Relaxed structures: ScBi2S4Br

In ScBi2S4Br, one Br atom in 6 was replaced by Cl, Te or I. All runs used one cell of 48 atoms, in which the atoms and the lattice relaxed.

Cl substituting for Br in ScBi2S4Br (C2/m), 1 in 6, relaxed in HSE06:
{"group": "C2/m", "cell": {"a": 17.162, "b": 11.481, "c": 12.694, "beta": 101.2}, "sites": [["Bi", "4i", 0.1291, 0, 0.9199], ["Bi", "4i", 0.1301, 0.5, 0.4222], ["Bi", "8j", 0.127, 0.1657, 0.422], ["Bi", "8j", 0.1292, 0.3335, 0.9203], ["Br", "2b", 0, 0.5, 0], ["Br", "4g", 0, 0.1667, 0], ["Br", "4h", 0, 0.3325, 0.5], ["Cl", "2c", 0, 0, 0.5], ["S", "4i", 0.1028, 0, 0.2761], ["S", "4i", 0.1059, 0.5, 0.7749], ["S", "4i", 0.2209, 0, 0.6086], ["S", "4i", 0.2209, 0.5, 0.1084], ["S", "8j", 0.1045, 0.3331, 0.2771], ["S", "8j", 0.1053, 0.167, 0.7748], ["S", "8j", 0.2208, 0.1666, 0.1079], ["S", "8j", 0.2231, 0.3339, 0.6079], ["Sc", "4i", 0.2485, 0, 0.2502], ["Sc", "8j", 0.2493, 0.3328, 0.2501]]}

Cl substituting for Br in ScBi2S4Br (C2/m), 1 in 6, relaxed in PBEsol (doubtful: it relaxed to a cell whose proportions differ from the given one's by over 8%):
{"group": "C2/m", "cell": {"a": 16.272, "b": 11.53, "c": 12.364, "beta": 108.79}, "sites": [["Bi", "4i", 0.1151, 0, 0.9013], ["Bi", "4i", 0.1177, 0.5, 0.4055], ["Bi", "8j", 0.1129, 0.1653, 0.4039], ["Bi", "8j", 0.115, 0.3336, 0.9014], ["Br", "2b", 0, 0.5, 0], ["Br", "4g", 0, 0.1668, 0], ["Br", "4h", 0, 0.3339, 0.5], ["Cl", "2c", 0, 0, 0.5], ["S", "4i", 0.0901, 0, 0.2471], ["S", "4i", 0.0925, 0.5, 0.746], ["S", "4i", 0.219, 0, 0.6015], ["S", "4i", 0.2199, 0.5, 0.1013], ["S", "8j", 0.0914, 0.333, 0.2491], ["S", "8j", 0.092, 0.1667, 0.7455], ["S", "8j", 0.22, 0.1667, 0.1009], ["S", "8j", 0.2222, 0.3339, 0.6011], ["Sc", "4i", 0.2489, 0, 0.2498], ["Sc", "8j", 0.2492, 0.3328, 0.2499]]}

Cl substituting for Br in ScBi2S4Br (C2/m), 1 in 6, relaxed in r2SCAN:
{"group": "C2/m", "cell": {"a": 16.926, "b": 11.555, "c": 12.628, "beta": 103.81}, "sites": [["Bi", "4i", 0.1249, 0, 0.9125], ["Bi", "4i", 0.1264, 0.5, 0.4156], ["Bi", "8j", 0.1229, 0.1655, 0.415], ["Bi", "8j", 0.1251, 0.3335, 0.913], ["Br", "2b", 0, 0.5, 0], ["Br", "4g", 0, 0.1667, 0], ["Br", "4h", 0, 0.3328, 0.5], ["Cl", "2c", 0, 0, 0.5], ["S", "4i", 0.0984, 0, 0.2657], ["S", "4i", 0.1014, 0.5, 0.7646], ["S", "4i", 0.2203, 0, 0.6065], ["S", "4i", 0.2207, 0.5, 0.1063], ["S", "8j", 0.1001, 0.3331, 0.2671], ["S", "8j", 0.1008, 0.167, 0.7643], ["S", "8j", 0.2205, 0.1667, 0.1058], ["S", "8j", 0.2228, 0.3339, 0.6059], ["Sc", "4i", 0.2485, 0, 0.25], ["Sc", "8j", 0.2493, 0.3328, 0.25]]}

Te substituting for Br in ScBi2S4Br (C2/m), 1 in 6, spin-polarized, relaxed in HSE06:
{"group": "C2/m", "cell": {"a": 17.322, "b": 11.512, "c": 12.678, "beta": 101.67}, "sites": [["Bi", "4i", 0.1281, 0.5, 0.4197], ["Bi", "4i", 0.1296, 0, 0.9223], ["Bi", "8j", 0.1287, 0.3332, 0.921], ["Bi", "8j", 0.1319, 0.1678, 0.4214], ["Br", "2b", 0, 0.5, 0], ["Br", "4g", 0, 0.1667, 0], ["Br", "4h", 0, 0.3375, 0.5], ["S", "4i", 0.1042, 0.5, 0.7758], ["S", "4i", 0.1082, 0, 0.2762], ["S", "4i", 0.2214, 0, 0.6071], ["S", "4i", 0.2221, 0.5, 0.1072], ["S", "8j", 0.1052, 0.1653, 0.7756], ["S", "8j", 0.1062, 0.334, 0.2738], ["S", "8j", 0.2189, 0.3327, 0.6089], ["S", "8j", 0.2229, 0.1666, 0.1079], ["Sc", "4i", 0.2479, 0.5, 0.7499], ["Sc", "8j", 0.2497, 0.1666, 0.75], ["Te", "2c", 0, 0, 0.5]]}

Te substituting for Br in ScBi2S4Br (C2/m), 1 in 6, spin-polarized, relaxed in PBEsol (doubtful: it relaxed to a cell whose proportions differ from the given one's by over 8%):
{"group": "C2/m", "cell": {"a": 16.327, "b": 11.556, "c": 12.413, "beta": 109.53}, "sites": [["Bi", "4i", 0.1142, 0.5, 0.4007], ["Bi", "4i", 0.1153, 0, 0.9032], ["Bi", "8j", 0.1139, 0.3333, 0.9018], ["Bi", "8j", 0.1155, 0.1673, 0.4011], ["Br", "2b", 0, 0.5, 0], ["Br", "4g", 0, 0.1666, 0], ["Br", "4h", 0, 0.336, 0.5], ["S", "4i", 0.0903, 0.5, 0.7467], ["S", "4i", 0.093, 0, 0.2461], ["S", "4i", 0.219, 0, 0.6011], ["S", "4i", 0.2207, 0.5, 0.1004], ["S", "8j", 0.0907, 0.1648, 0.7455], ["S", "8j", 0.0917, 0.3351, 0.2441], ["S", "8j", 0.2188, 0.3328, 0.6017], ["S", "8j", 0.2215, 0.1666, 0.1013], ["Sc", "4i", 0.2487, 0.5, 0.7492], ["Sc", "8j", 0.2496, 0.3325, 0.2497], ["Te", "2c", 0, 0, 0.5]]}

Te substituting for Br in ScBi2S4Br (C2/m), 1 in 6, spin-polarized, relaxed in r2SCAN:
{"group": "C2/m", "cell": {"a": 17.061, "b": 11.583, "c": 12.633, "beta": 104.39}, "sites": [["Bi", "4i", 0.1241, 0.5, 0.4124], ["Bi", "4i", 0.1258, 0, 0.9154], ["Bi", "8j", 0.1244, 0.3332, 0.9137], ["Bi", "8j", 0.1271, 0.1675, 0.4131], ["Br", "2b", 0, 0.5, 0], ["Br", "4g", 0, 0.1665, 0], ["Br", "4h", 0, 0.3377, 0.5], ["S", "4i", 0.0993, 0.5, 0.7655], ["S", "4i", 0.1037, 0, 0.2647], ["S", "4i", 0.2207, 0, 0.6053], ["S", "4i", 0.2215, 0.5, 0.1051], ["S", "8j", 0.1004, 0.165, 0.7651], ["S", "8j", 0.1014, 0.3344, 0.263], ["S", "8j", 0.2187, 0.3327, 0.6066], ["S", "8j", 0.2226, 0.1666, 0.1061], ["Sc", "4i", 0.2477, 0.5, 0.7494], ["Sc", "8j", 0.2498, 0.1669, 0.75], ["Te", "2c", 0, 0, 0.5]]}

I substituting for Br in ScBi2S4Br (C2/m), 1 in 6, relaxed in HSE06:
{"group": "C2/m", "cell": {"a": 17.383, "b": 11.501, "c": 12.71, "beta": 101.3}, "sites": [["Bi", "4i", 0.1279, 0.5, 0.4193], ["Bi", "4i", 0.1296, 0, 0.923], ["Bi", "8j", 0.1294, 0.333, 0.9224], ["Bi", "8j", 0.1331, 0.168, 0.4195], ["Br", "2b", 0, 0.5, 0], ["Br", "4g", 0, 0.1666, 0], ["Br", "4h", 0, 0.3357, 0.5], ["I", "2c", 0, 0, 0.5], ["S", "4i", 0.1046, 0.5, 0.7775], ["S", "4i", 0.1096, 0, 0.2753], ["S", "4i", 0.2228, 0.5, 0.1079], ["S", "4i", 0.2228, 0, 0.6074], ["S", "8j", 0.1056, 0.1662, 0.7776], ["S", "8j", 0.1069, 0.3336, 0.2739], ["S", "8j", 0.2192, 0.3325, 0.6087], ["S", "8j", 0.223, 0.1667, 0.1085], ["Sc", "4i", 0.2475, 0.5, 0.7505], ["Sc", "8j", 0.2489, 0.1658, 0.7501]]}

I substituting for Br in ScBi2S4Br (C2/m), 1 in 6, relaxed in PBEsol (doubtful: it relaxed to a cell whose proportions differ from the given one's by over 8%):
{"group": "C2/m", "cell": {"a": 16.437, "b": 11.54, "c": 12.42, "beta": 108.37}, "sites": [["Bi", "4i", 0.113, 0.5, 0.3989], ["Bi", "4i", 0.1175, 0, 0.9062], ["Bi", "8j", 0.1172, 0.3329, 0.9057], ["Bi", "8j", 0.1207, 0.1686, 0.4018], ["Br", "2b", 0, 0.5, 0], ["Br", "4g", 0, 0.1662, 0], ["Br", "4h", 0, 0.3333, 0.5], ["I", "2c", 0, 0, 0.5], ["S", "4i", 0.0916, 0.5, 0.7504], ["S", "4i", 0.0958, 0, 0.2485], ["S", "4i", 0.2211, 0.5, 0.1016], ["S", "4i", 0.2226, 0, 0.6012], ["S", "8j", 0.0926, 0.1666, 0.7511], ["S", "8j", 0.0934, 0.3336, 0.2453], ["S", "8j", 0.2174, 0.3324, 0.6018], ["S", "8j", 0.2211, 0.1665, 0.1022], ["Sc", "4i", 0.2479, 0.5, 0.7495], ["Sc", "8j", 0.2488, 0.1658, 0.7498]]}

I substituting for Br in ScBi2S4Br (C2/m), 1 in 6, relaxed in r2SCAN:
{"group": "C2/m", "cell": {"a": 17.164, "b": 11.566, "c": 12.671, "beta": 103.56}, "sites": [["Bi", "4i", 0.124, 0.5, 0.4123], ["Bi", "4i", 0.1263, 0, 0.9173], ["Bi", "8j", 0.1261, 0.3331, 0.9165], ["Bi", "8j", 0.1297, 0.1682, 0.4131], ["Br", "2b", 0, 0.5, 0], ["Br", "4g", 0, 0.1665, 0], ["Br", "4h", 0, 0.3353, 0.5], ["I", "2c", 0, 0, 0.5], ["S", "4i", 0.1005, 0.5, 0.7687], ["S", "4i", 0.1055, 0, 0.2664], ["S", "4i", 0.2223, 0.5, 0.1062], ["S", "4i", 0.2228, 0, 0.606], ["S", "8j", 0.1017, 0.1663, 0.7691], ["S", "8j", 0.1027, 0.3335, 0.2645], ["S", "8j", 0.2187, 0.3325, 0.6069], ["S", "8j", 0.2225, 0.1666, 0.1069], ["Sc", "4i", 0.2474, 0.5, 0.7502], ["Sc", "8j", 0.2489, 0.1658, 0.7501]]}
